Relaxed crystal structures

GaMoSbSe5 (R3m), relaxed in r2SCAN+rVV10:
{"group": "R3m", "cell": {"a": 3.567, "c": 48.849}, "sites": [["Ga", "3a", 0, 0, 0], ["Mo", "3a", 0, 0, 0.1221], ["Sb", "3a", 0, 0, 0.5873], ["Se", "3a", 0, 0, 0.2174], ["Se", "3a", 0, 0, 0.2986], ["Se", "3a", 0, 0, 0.4231], ["Se", "3a", 0, 0, 0.4877], ["Se", "3a", 0, 0, 0.6938]]}

GaMoSbSe5 (P3), relaxed in r2SCAN+rVV10:
{"group": "P3", "cell": {"a": 6.697, "c": 20.091}, "sites": [["Mo", "1a", 0, 0, 0], ["Mo", "3d", 0.4992, 0.0003, -0.0004], ["Se", "1b", "1/3", "2/3", 0.0807], ["Se", "3d", 0.8341, 0.6666, 0.0818], ["Se", "1b", "1/3", "2/3", 0.9176], ["Se", "3d", 0.8352, 0.6669, 0.9182], ["Se", "1a", 0, 0, 0.2489], ["Se", "1b", "1/3", "2/3", 0.2535], ["Se", "1c", "2/3", "1/3", 0.2486], ["Sb", "3d", 0.6674, 0.0033, 0.3309], ["Se", "3d", 0.3262, -0.0192, 0.4274], ["Ga", "1b", "1/3", "2/3", 0.5103], ["Sb", "1c", "2/3", "1/3", 0.5056], ["Se", "3d", 0.6877, 0.9743, 0.5727], ["Ga", "3d", 0.6591, -0.0034, 0.6881], ["Se", "3d", 0.333, 0.0025, 0.7423]]}

GaMoSbSe5 (P1), relaxed in r2SCAN+rVV10:
{"group": "P1", "cell": {"a": 6.674, "b": 6.672, "c": 41.81, "alpha": 91.79, "beta": 89.1, "gamma": 120.01}, "sites": [["Mo", "1a", 0.08, 0, 0], ["Mo", "1a", 0.5792, 0.0001, 0.0002], ["Mo", "1a", 0.0784, 0.4995, 0], ["Mo", "1a", 0.5797, 0.5014, 0], ["Se", "1a", 0.4132, 0.1756, 0.0395], ["Se", "1a", 0.9129, 0.174, 0.0395], ["Se", "1a", 0.4118, 0.6742, 0.0395], ["Se", "1a", 0.9127, 0.6746, 0.0394], ["Se", "1a", 0.4147, 0.1607, 0.9607], ["Se", "1a", 0.9118, 0.1572, 0.9607], ["Se", "1a", 0.4113, 0.6597, 0.9607], ["Se", "1a", 0.913, 0.6592, 0.9605], ["Mo", "1a", 0.4118, 0.1975, 0.1561], ["Mo", "1a", 0.9126, 0.1974, 0.156], ["Mo", "1a", 0.4133, 0.6981, 0.1561], ["Mo", "1a", 0.9122, 0.6963, 0.1561], ["Se", "1a", 0.0785, 0.0222, 0.1166], ["Se", "1a", 0.5792, 0.0237, 0.1166], ["Se", "1a", 0.0799, 0.5231, 0.1166], ["Se", "1a", 0.5791, 0.523, 0.1166], ["Se", "1a", 0.0775, 0.0366, 0.1954], ["Se", "1a", 0.5792, 0.04, 0.1954], ["Se", "1a", 0.0807, 0.5385, 0.1954], ["Se", "1a", 0.5789, 0.5384, 0.1956], ["Se", "1a", 0.5575, -0.1238, 0.2798], ["Se", "1a", -0.1118, 0.5448, 0.2797], ["Se", "1a", 0.228, 0.2142, 0.2799], ["Ga", "1a", 0.2246, -0.1189, 0.3057], ["Ga", "1a", -0.1068, 0.2191, 0.3055], ["Ga", "1a", 0.5562, 0.5502, 0.3067], ["Se", "1a", 0.2129, -0.0883, 0.3611], ["Se", "1a", -0.1284, 0.1994, 0.3609], ["Se", "1a", 0.5846, 0.572, 0.3621], ["Sb", "1a", 0.2208, 0.5646, 0.3851], ["Sb", "1a", 0.5569, 0.2388, 0.4307], ["Se", "1a", 0.5647, -0.109, 0.4543], ["Se", "1a", -0.0926, 0.6044, 0.4545], ["Se", "1a", 0.1947, 0.2313, 0.4543], ["Ga", "1a", 0.555, -0.0788, 0.5097], ["Ga", "1a", -0.1136, 0.5839, 0.5099], ["Ga", "1a", 0.2241, 0.2531, 0.5098], ["Se", "1a", 0.2222, -0.0758, 0.5363], ["Se", "1a", -0.1111, 0.2578, 0.5358], ["Se", "1a", 0.5543, 0.5916, 0.5358], ["Se", "1a", 0.6035, -0.0608, 0.6132], ["Se", "1a", -0.123, 0.5854, 0.6116], ["Se", "1a", 0.2304, 0.2923, 0.6116], ["Sb", "1a", -0.0882, -0.0527, 0.6548], ["Sb", "1a", 0.2479, 0.6158, 0.6491], ["Sb", "1a", 0.5784, 0.2767, 0.6491], ["Se", "1a", 0.2195, -0.0409, 0.7151], ["Se", "1a", -0.0998, 0.2882, 0.6949], ["Se", "1a", 0.5671, 0.622, 0.6949], ["Ga", "1a", 0.5774, -0.0398, 0.7206], ["Ga", "1a", 0.2557, -0.0299, 0.7718], ["Se", "1a", 0.6133, -0.029, 0.7773], ["Se", "1a", 0.9329, 0.6426, 0.7978], ["Se", "1a", 0.2661, 0.3075, 0.7979], ["Sb", "1a", -0.0793, -0.0176, 0.8379], ["Sb", "1a", 0.2555, 0.6551, 0.8434], ["Sb", "1a", 0.5855, 0.3133, 0.8436], ["Se", "1a", 0.2273, -0.0097, 0.8794], ["Se", "1a", -0.0407, 0.3481, 0.8812], ["Se", "1a", 0.6025, 0.6356, 0.8811]]}

BiGa4Mo4Sb3Se20 (P1), no spin, relaxed in r2SCAN+rVV10:
{"group": "P1", "cell": {"a": 6.714, "b": 6.711, "c": 40.914, "alpha": 91.8, "beta": 89.2, "gamma": 120.01}, "sites": [["Mo", "1a", 0.08, 0, 0], ["Mo", "1a", 0.5792, 0.0002, 0.0002], ["Mo", "1a", 0.0784, 0.4995, 0], ["Mo", "1a", 0.5797, 0.5014, 0], ["Se", "1a", 0.4137, 0.1759, 0.0402], ["Se", "1a", 0.9134, 0.1743, 0.0402], ["Se", "1a", 0.4123, 0.6745, 0.0402], ["Se", "1a", 0.9133, 0.6749, 0.0401], ["Se", "1a", 0.4141, 0.1605, 0.96], ["Se", "1a", 0.9112, 0.1569, 0.96], ["Se", "1a", 0.4107, 0.6594, 0.96], ["Se", "1a", 0.9124, 0.659, 0.9598], ["Mo", "1a", 0.4142, 0.1987, 0.159], ["Mo", "1a", 0.915, 0.1987, 0.159], ["Mo", "1a", 0.4159, 0.6994, 0.1591], ["Mo", "1a", 0.9146, 0.6975, 0.159], ["Se", "1a", 0.0803, 0.0231, 0.1189], ["Se", "1a", 0.581, 0.0246, 0.1189], ["Se", "1a", 0.0818, 0.5241, 0.1189], ["Se", "1a", 0.5809, 0.5239, 0.1189], ["Se", "1a", 0.0804, 0.038, 0.199], ["Se", "1a", 0.5823, 0.0416, 0.1991], ["Se", "1a", 0.0839, 0.5401, 0.1991], ["Se", "1a", 0.582, 0.5398, 0.1993], ["Se", "1a", 0.5613, -0.1313, 0.285], ["Se", "1a", -0.1082, 0.5398, 0.285], ["Se", "1a", 0.2287, 0.2061, 0.2851], ["Ga", "1a", 0.2338, -0.1234, 0.3114], ["Ga", "1a", -0.1061, 0.2161, 0.3112], ["Ga", "1a", 0.5554, 0.5378, 0.3122], ["Se", "1a", 0.1898, -0.1082, 0.3675], ["Se", "1a", -0.1109, 0.1778, 0.3674], ["Se", "1a", 0.6055, 0.5941, 0.3684], ["Bi", "1a", 0.2267, 0.56, 0.4043], ["Bi", "1a", 0.5611, 0.2281, 0.4104], ["Se", "1a", 0.5984, -0.1039, 0.4469], ["Se", "1a", -0.1009, 0.6113, 0.4471], ["Se", "1a", 0.1843, 0.1955, 0.4468], ["Ga", "1a", 0.5546, -0.089, 0.5031], ["Ga", "1a", -0.1062, 0.5718, 0.5032], ["Ga", "1a", 0.2332, 0.2509, 0.503], ["Se", "1a", 0.2268, -0.0829, 0.53], ["Se", "1a", -0.1058, 0.248, 0.5295], ["Se", "1a", 0.5621, 0.5845, 0.5296], ["Se", "1a", 0.6056, -0.0679, 0.6081], ["Se", "1a", -0.1147, 0.5792, 0.6066], ["Se", "1a", 0.2379, 0.2845, 0.6067], ["Sb", "1a", -0.0845, -0.0595, 0.6501], ["Sb", "1a", 0.2544, 0.6066, 0.6448], ["Sb", "1a", 0.5872, 0.2724, 0.6448], ["Se", "1a", 0.2292, -0.0477, 0.7096], ["Se", "1a", -0.0922, 0.281, 0.6916], ["Se", "1a", 0.5756, 0.6165, 0.6916], ["Ga", "1a", 0.5847, -0.0462, 0.717], ["Ga", "1a", 0.2518, -0.0361, 0.7677], ["Se", "1a", 0.607, -0.0348, 0.7751], ["Se", "1a", 0.9287, 0.6374, 0.7935], ["Se", "1a", 0.2607, 0.3002, 0.7936], ["Sb", "1a", -0.0796, -0.0234, 0.8349], ["Sb", "1a", 0.2502, 0.647, 0.8402], ["Sb", "1a", 0.5825, 0.3098, 0.8404], ["Se", "1a", 0.2283, -0.0154, 0.877], ["Se", "1a", -0.0454, 0.3421, 0.8786], ["Se", "1a", 0.5983, 0.6305, 0.8785]]}

GaMoSbSe5 (C2), relaxed in r2SCAN+rVV10:
{"group": "C2", "cell": {"a": 16.73, "b": 5.721, "c": 41.542, "beta": 91}, "sites": [["Ga", "4c", 0.1652, 0.4879, 0.0018], ["Se", "4c", 0.0851, 0.2392, 0.0322], ["Se", "4c", 0.2493, 0.7591, 0.0336], ["Se", "4c", 0.4193, 0.2586, 0.0296], ["Ga", "4c", 0.0032, 0.489, 0.0618], ["Ga", "4c", 0.3336, 0.4881, 0.065], ["Se", "4c", 0.0896, 0.7579, 0.0922], ["Se", "4c", 0.2579, 0.2425, 0.0974], ["Se", "4c", 0.4175, 0.7582, 0.0971], ["Ga", "4c", 0.0085, 0, 0.1274], ["Ga", "4c", 0.1708, 0.4862, 0.1259], ["Se", "4c", 0.0876, 0.2552, 0.1605], ["Se", "4c", 0.259, 0.7466, 0.1575], ["Se", "4c", 0.4388, 0.2292, 0.1603], ["Sb", "4c", 0.3687, 0.4492, 0.2053], ["Sb", "4c", 0.1868, -0.0632, 0.2056], ["Se", "4c", 0.0112, 0.0237, 0.2329], ["Se", "4c", 0.1683, 0.5078, 0.2298], ["Se", "4c", 0.348, 0.0016, 0.2288], ["Sb", "4c", 0.0019, 0.0542, 0.2935], ["Sb", "4c", 0.1662, 0.5545, 0.2905], ["Sb", "4c", 0.3375, 0.052, 0.2909], ["Se", "4c", 0.0054, 0.517, 0.3028], ["Se", "4c", 0.1741, 0.015, 0.2971], ["Se", "4c", 0.3393, 0.5074, 0.2985], ["Mo", "4c", 0.0465, 0.9225, 0.4205], ["Mo", "4c", 0.2465, 0.9242, 0.4202], ["Mo", "4c", 0.4467, 0.9241, 0.4203], ["Mo", "4c", 0.6467, 0.9228, 0.4204], ["Mo", "4c", 0.8465, 0.9246, 0.4203], ["Se", "4c", 0.0451, 0.2553, 0.3808], ["Se", "4c", 0.245, 0.2586, 0.3804], ["Se", "4c", 0.4446, 0.2591, 0.3806], ["Se", "4c", 0.6446, 0.2565, 0.3806], ["Se", "4c", 0.8449, 0.2596, 0.3805], ["Se", "4c", 0.0482, 0.2574, 0.4601], ["Se", "4c", 0.2484, 0.2577, 0.46], ["Se", "4c", 0.448, 0.2576, 0.4601], ["Se", "4c", 0.6485, 0.2572, 0.4601], ["Se", "4c", 0.8483, 0.2587, 0.46]]}

GaMoSbSe5 (P-3), relaxed in r2SCAN+rVV10:
{"group": "P-3", "cell": {"a": 6.711, "c": 39.973}, "sites": [["Sb", "2d", "1/3", "2/3", -0.004], ["Se", "6g", 0.3251, 0.0018, 0.0428], ["Sb", "6g", 0.6734, 0.0084, 0.0915], ["Se", "2c", 0, 0, 0.1319], ["Se", "2d", "1/3", "2/3", 0.1312], ["Se", "2d", "2/3", "1/3", 0.132], ["Ga", "2d", "1/3", "2/3", 0.198], ["Se", "6g", 0.3314, 0.0146, 0.204], ["Ga", "6g", 0.3335, 0.0033, 0.262], ["Se", "6g", 0.6659, -0.0001, 0.2893], ["Se", "2d", "2/3", "1/3", 0.3774], ["Se", "6g", 0.165, 0.3333, 0.3777], ["Mo", "2d", "1/3", "2/3", 0.4187], ["Mo", "6g", 0.8341, 0.6664, 0.4186], ["Se", "2d", "2/3", "1/3", 0.4597], ["Se", "6g", 0.1659, 0.3332, 0.4597]]}

GaSbSe3 (P21/c), no spin, relaxed in r2SCAN+rVV10:
{"group": "P2_1/c", "cell": {"a": 7.454, "b": 11.359, "c": 6.809, "beta": 108.02}, "sites": [["Ga", "4e", 0.8793, 0.8263, 0.7913], ["Se", "4e", 0.766, 0.8416, 0.0797], ["Se", "4e", 0.7898, 0.0002, 0.5759], ["Se", "4e", 0.2281, 0.842, 0.8848], ["Sb", "4e", 0.5929, 0.1501, 0.703]]}

GaMoSbSe5 (P-1), relaxed in r2SCAN+rVV10:
{"group": "P-1", "cell": {"a": 6.676, "b": 6.669, "c": 40.777, "alpha": 88.48, "beta": 89.17, "gamma": 120}, "sites": [["Sb", "2i", 0.3358, 0.6873, 0.994], ["Se", "2i", 0.2688, -0.0171, 0.0292], ["Se", "2i", 0.9419, 0.3004, 0.053], ["Se", "2i", 0.5992, 0.6315, 0.0552], ["Sb", "2i", 0.6022, -0.0298, 0.0954], ["Sb", "2i", 0.9201, 0.6351, 0.0963], ["Sb", "2i", 0.2689, 0.2894, 0.103], ["Se", "2i", 0.8817, -0.0565, 0.1384], ["Se", "2i", 0.2483, 0.5998, 0.1385], ["Se", "2i", 0.6146, 0.3097, 0.1386], ["Ga", "2i", 0.2349, 0.5644, 0.2033], ["Se", "2i", 0.2327, -0.0834, 0.2074], ["Se", "2i", 0.8813, 0.2159, 0.2106], ["Se", "2i", 0.5855, 0.5695, 0.2108], ["Ga", "2i", 0.2188, -0.1048, 0.2646], ["Ga", "2i", 0.882, 0.2214, 0.2674], ["Ga", "2i", 0.5543, 0.5573, 0.2676], ["Se", "2i", 0.5389, -0.117, 0.2935], ["Se", "2i", 0.886, 0.5562, 0.2935], ["Se", "2i", 0.2121, 0.2119, 0.2936], ["Se", "2i", 0.692, 0.3647, 0.3796], ["Se", "2i", 0.1939, 0.3681, 0.3796], ["Se", "2i", 0.6955, 0.8663, 0.3796], ["Se", "2i", 0.1938, 0.8663, 0.3794], ["Mo", "2i", 0.3522, 0.6896, 0.42], ["Mo", "2i", 0.8516, 0.6879, 0.42], ["Mo", "2i", 0.3504, 0.1884, 0.42], ["Mo", "2i", 0.8514, 0.1887, 0.42], ["Se", "2i", 0.6747, 0.3434, 0.4604], ["Se", "2i", 0.1756, 0.3449, 0.4604], ["Se", "2i", 0.6763, 0.8441, 0.4604], ["Se", "2i", 0.1755, 0.8441, 0.4604]]}

GaMoSbSe5 (P1), relaxed in r2SCAN+rVV10:
{"group": "P1", "cell": {"a": 6.649, "b": 6.65, "c": 42.725, "alpha": 88.67, "beta": 91.77, "gamma": 120.02}, "sites": [["Mo", "1a", 0.08, 0, 0], ["Mo", "1a", 0.5811, 0.0015, 0], ["Mo", "1a", 0.0817, 0.5004, 0], ["Mo", "1a", 0.5811, 0.5008, 0], ["Se", "1a", 0.42, 0.1648, 0.0387], ["Se", "1a", 0.9207, 0.1648, 0.0387], ["Se", "1a", 0.4214, 0.6654, 0.0387], ["Se", "1a", 0.9209, 0.6641, 0.0387], ["Se", "1a", 0.4063, 0.1699, 0.9614], ["Se", "1a", 0.9077, 0.1698, 0.9612], ["Se", "1a", 0.4095, 0.6716, 0.9614], ["Se", "1a", 0.9083, 0.6684, 0.9614], ["Mo", "1a", 0.4396, 0.1575, 0.1529], ["Mo", "1a", 0.939, 0.1572, 0.1529], ["Mo", "1a", 0.4393, 0.6563, 0.1529], ["Mo", "1a", 0.9406, 0.6579, 0.153], ["Se", "1a", 0.0998, -0.0064, 0.1143], ["Se", "1a", 0.5992, -0.0075, 0.1142], ["Se", "1a", 0.0997, 0.4929, 0.1143], ["Se", "1a", 0.6007, 0.4934, 0.1142], ["Se", "1a", 0.1128, -0.0106, 0.1916], ["Se", "1a", 0.611, -0.0135, 0.1914], ["Se", "1a", 0.1124, 0.4876, 0.1917], ["Se", "1a", 0.6143, 0.4885, 0.1915], ["Se", "1a", 0.7537, 0.0942, 0.2749], ["Se", "1a", 0.0857, 0.7561, 0.2739], ["Se", "1a", 0.4179, 0.426, 0.274], ["Ga", "1a", 0.4184, 0.0902, 0.2998], ["Ga", "1a", 0.0921, 0.4234, 0.3004], ["Ga", "1a", 0.7594, 0.7579, 0.2996], ["Se", "1a", 0.4518, 0.0857, 0.3541], ["Se", "1a", 0.1017, 0.4441, 0.3547], ["Se", "1a", 0.7432, 0.7282, 0.3539], ["Sb", "1a", 0.1002, 0.0832, 0.3783], ["Sb", "1a", 0.4687, 0.7641, 0.4255], ["Sb", "1a", 0.7855, 0.3988, 0.4255], ["Se", "1a", 0.7711, 0.0793, 0.4629], ["Se", "1a", 0.1212, 0.7491, 0.4538], ["Se", "1a", 0.451, 0.4098, 0.4538], ["Se", "1a", 0.4036, 0.0729, 0.5291], ["Se", "1a", 0.1383, 0.4271, 0.5272], ["Se", "1a", 0.7833, 0.7206, 0.527], ["Sb", "1a", 0.1049, 0.0716, 0.5708], ["Sb", "1a", 0.445, 0.742, 0.5637], ["Sb", "1a", 0.7692, 0.3981, 0.5633], ["Se", "1a", 0.8127, 0.0608, 0.6319], ["Se", "1a", 0.1278, 0.7363, 0.6102], ["Se", "1a", 0.461, 0.4022, 0.6079], ["Ga", "1a", 0.4592, 0.0657, 0.6337], ["Ga", "1a", 0.8327, 0.1139, 0.688], ["Se", "1a", 0.508, 0.1854, 0.6874], ["Se", "1a", 1.1552, 0.4503, 0.7116], ["Se", "1a", 0.8455, 0.8044, 0.7168], ["Sb", "1a", 0.2367, 0.1417, 0.7358], ["Sb", "1a", 0.5134, 0.8327, 0.7752], ["Se", "1a", 0.8789, 0.1947, 0.7969], ["Se", "1a", 1.1578, 0.8124, 0.8017], ["Se", "1a", 0.5381, 0.4863, 0.7992], ["Ga", "1a", 0.8688, 0.1646, 0.8513], ["Ga", "1a", 0.2051, 0.8327, 0.8554], ["Ga", "1a", 0.5346, 0.5043, 0.8535], ["Se", "1a", 0.5481, 0.1697, 0.8787], ["Se", "1a", 0.2018, 0.4894, 0.8796], ["Se", "1a", 0.8712, 0.8368, 0.8794]]}

GaMoSbSe5 (P1), relaxed in r2SCAN+rVV10:
{"group": "P1", "cell": {"a": 6.699, "b": 6.696, "c": 40.728, "alpha": 87.54, "beta": 90.33, "gamma": 120}, "sites": [["Mo", "1a", 0.08, 0, 0], ["Mo", "1a", 0.581, 0.0004, 0.0001], ["Mo", "1a", 0.0817, 0.501, 0], ["Mo", "1a", 0.5813, 0.4995, 0], ["Se", "1a", 0.4083, 0.1531, 0.0404], ["Se", "1a", 0.9092, 0.1544, 0.0404], ["Se", "1a", 0.4099, 0.6537, 0.0404], ["Se", "1a", 0.9093, 0.6537, 0.0404], ["Se", "1a", 0.4176, 0.1785, 0.9597], ["Se", "1a", 0.9192, 0.1814, 0.9597], ["Se", "1a", 0.4213, 0.68, 0.9598], ["Se", "1a", 0.9196, 0.6799, 0.9595], ["Mo", "1a", 0.3931, 0.1153, 0.16], ["Mo", "1a", 0.8939, 0.1149, 0.16], ["Mo", "1a", 0.395, 0.6158, 0.16], ["Mo", "1a", 0.8938, 0.6141, 0.16], ["Se", "1a", 0.065, -0.0393, 0.1196], ["Se", "1a", 0.5657, -0.0378, 0.1196], ["Se", "1a", 0.0666, 0.4615, 0.1196], ["Se", "1a", 0.5659, 0.4615, 0.1196], ["Se", "1a", 0.0539, -0.0665, 0.2003], ["Se", "1a", 0.5553, -0.063, 0.2003], ["Se", "1a", 0.0573, 0.4353, 0.2003], ["Se", "1a", 0.5557, 0.4353, 0.2005], ["Se", "1a", 0.8861, 0.4169, 0.2867], ["Se", "1a", 0.2389, 0.0939, 0.2856], ["Se", "1a", 0.5613, 0.7407, 0.2859], ["Ga", "1a", 0.2223, 0.7439, 0.3106], ["Ga", "1a", 0.894, 0.0716, 0.3114], ["Ga", "1a", 0.5594, 0.4094, 0.3165], ["Se", "1a", 0.278, 0.7582, 0.3673], ["Se", "1a", 0.8671, 0.0436, 0.368], ["Se", "1a", 0.5505, 0.3598, 0.3738], ["Ga", "1a", 0.2068, 0.3777, 0.3836], ["Sb", "1a", -0.0315, 0.7098, 0.4197], ["Se", "1a", 0.0757, 0.3939, 0.4385], ["Se", "1a", 0.3109, 0.0233, 0.4554], ["Se", "1a", 0.6642, 0.6436, 0.4715], ["Sb", "1a", 0.009, 0.0591, 0.4905], ["Ga", "1a", 0.6692, 0.4794, 0.5263], ["Se", "1a", 0.0399, 0.783, 0.5426], ["Se", "1a", 0.3224, 0.4744, 0.5407], ["Se", "1a", 0.6418, 0.1129, 0.5374], ["Ga", "1a", -0.0108, 0.7948, 0.5992], ["Ga", "1a", 0.3179, 0.4499, 0.5975], ["Ga", "1a", 0.6559, 0.1259, 0.5946], ["Se", "1a", 0.6497, 0.7864, 0.6231], ["Se", "1a", 0.3245, 0.1154, 0.6247], ["Se", "1a", -0.0202, 0.4424, 0.6238], ["Se", "1a", 0.6416, 0.0885, 0.7014], ["Se", "1a", -0.0265, 0.7563, 0.7011], ["Se", "1a", 0.3094, 0.4247, 0.7012], ["Sb", "1a", -0.0309, 0.0761, 0.7409], ["Sb", "1a", 0.3037, 0.7436, 0.7409], ["Sb", "1a", 0.6366, 0.4113, 0.7409], ["Se", "1a", 0.2983, 0.0625, 0.789], ["Se", "1a", -0.0365, 0.3935, 0.789], ["Se", "1a", 0.6293, 0.7286, 0.7881], ["Sb", "1a", 0.6243, 0.047, 0.8366], ["Sb", "1a", -0.042, 0.7128, 0.8364], ["Sb", "1a", 0.29, 0.3784, 0.8367], ["Se", "1a", -0.0458, 0.0321, 0.8763], ["Se", "1a", 0.2814, 0.6996, 0.8761], ["Se", "1a", 0.6218, 0.3679, 0.8763]]}

GaMoSbSe5 (P21/c), relaxed in r2SCAN+rVV10:
{"group": "P2_1/c", "cell": {"a": 6.514, "b": 42.658, "c": 6.623, "beta": 119.31}, "sites": [["Ga", "4e", 0.0346, 0.1078, 0.0247], ["Ga", "4e", 0.2846, 0.6095, 0.1291], ["Mo", "4e", 0.2993, 0.7501, 0.2511], ["Mo", "4e", 0.2006, 0.25, 0.2501], ["Sb", "4e", 0.1792, 0.5131, 0.8547], ["Sb", "4e", 0.4445, 0.0838, 0.6983], ["Se", "4e", 0.1335, 0.711, 0.4193], ["Se", "4e", 0.1328, 0.7111, -0.0805], ["Se", "4e", 0.0637, 0.1285, 0.3781], ["Se", "4e", 0.1195, 0.5563, 0.4894], ["Se", "4e", 0.2488, 0.021, 0.7487], ["Se", "4e", 0.294, 0.6346, 0.8025], ["Se", "4e", 0.3783, 0.1259, 0.0091], ["Se", "4e", 0.4407, 0.5571, 0.1471], ["Se", "4e", 0.3666, 0.211, 0.582], ["Se", "4e", 0.3668, 0.2112, 1.0825]]}

GaMoSbSe5 (P-1), no spin, relaxed in r2SCAN+rVV10:
{"group": "P-1", "cell": {"a": 6.515, "b": 6.626, "c": 42.281, "alpha": 88.48, "beta": 89.76, "gamma": 119.28}, "sites": [["Ga", "2i", 0.5319, 0.6585, 0.279], ["Ga", "2i", 0.4892, 0.6588, 0.0615], ["Ga", "2i", 0.2122, 0.004, 0.2807], ["Ga", "2i", 0.8107, 0.3136, 0.0599], ["Sb", "2i", 0.3314, 0.3012, 0.1833], ["Sb", "2i", 0.6924, 0.0162, 0.157], ["Sb", "2i", 0.9455, 0.3378, 0.2547], ["Sb", "2i", 0.0757, 0.9788, 0.0853], ["Se", "2i", 0.5578, 0.0067, 0.2998], ["Se", "2i", 0.4654, 0.3112, 0.0408], ["Se", "2i", 0.385, 0.6565, 0.227], ["Se", "2i", 0.6368, 0.6606, 0.1134], ["Se", "2i", 0.7583, 0.4027, 0.1912], ["Se", "2i", 0.2667, 0.9167, 0.1489], ["Se", "2i", 0.1992, 0.3247, 0.306], ["Se", "2i", 0.8206, 0.9925, 0.0346], ["Se", "2i", 0.8728, 0.6385, 0.2973], ["Se", "2i", 0.1488, 0.6752, 0.0423], ["Se", "2i", 0.0636, -0.0013, 0.2278], ["Se", "2i", 0.9629, 0.3182, 0.1125], ["Mo", "2i", 0.1778, 0.3508, 0.4224], ["Mo", "2i", 0.6782, 0.3516, 0.4225], ["Mo", "2i", 0.1779, 0.851, 0.4224], ["Mo", "2i", 0.6774, 0.8515, 0.4224], ["Se", "2i", 0.3505, 0.1922, 0.3832], ["Se", "2i", 0.8495, 0.1928, 0.3831], ["Se", "2i", 0.3492, 0.6919, 0.3831], ["Se", "2i", 0.8495, 0.6934, 0.3833], ["Se", "2i", 0.3383, 0.1736, 0.4617], ["Se", "2i", 0.8384, 0.1739, 0.4617], ["Se", "2i", 0.3378, 0.6732, 0.4617], ["Se", "2i", 0.8382, 0.6741, 0.4617]]}
